Relaxed point defects in GdB3O6 (C2/c)

Each is one defect in a periodic cell, named by the atoms that it adds and removes. Nearby atoms may have rearranged, and its site needn't be the most stable one. Unless it was free, the lattice is the bulk crystal's, which may come from another functional.

One interstitial H atom (B6Gd2HO12, net moment 13 μB), relaxed in r2SCAN with the lattice free:
21
Lattice="4.7178 -3.796 0.224 3.3554 -7.6688 -4.5062 16.5522 -14.8468 -8.9138" pbc="T T T"
Gd 19.069 -20.822 -12.299
O 21.306 -21.758 -11.327
O 15.631 -17.565 -8.809
O 18.528 -18.122 -8.662
B 13.51 -15.553 -8.438
O 16.534 -15.717 -7.691
B 15.515 -16.781 -7.569
O 14.224 -16.133 -7.381
B 12.692 -11.621 -6.804
O 13.681 -12.593 -6.575
O 10.947 -13.745 -6.546
B 7.049 -10.917 -6.238
O 10.451 -10.219 -5.841
B 9.179 -9.53 -5.591
O 8.095 -10.557 -5.349
B 11.359 -10.823 -4.915
O 9.134 -8.711 -4.399
O 6.149 -8.105 -4.417
H 5.412 -7.067 -3.132
O 3.578 -4.549 -1.948
Gd 5.596 -5.332 -0.789
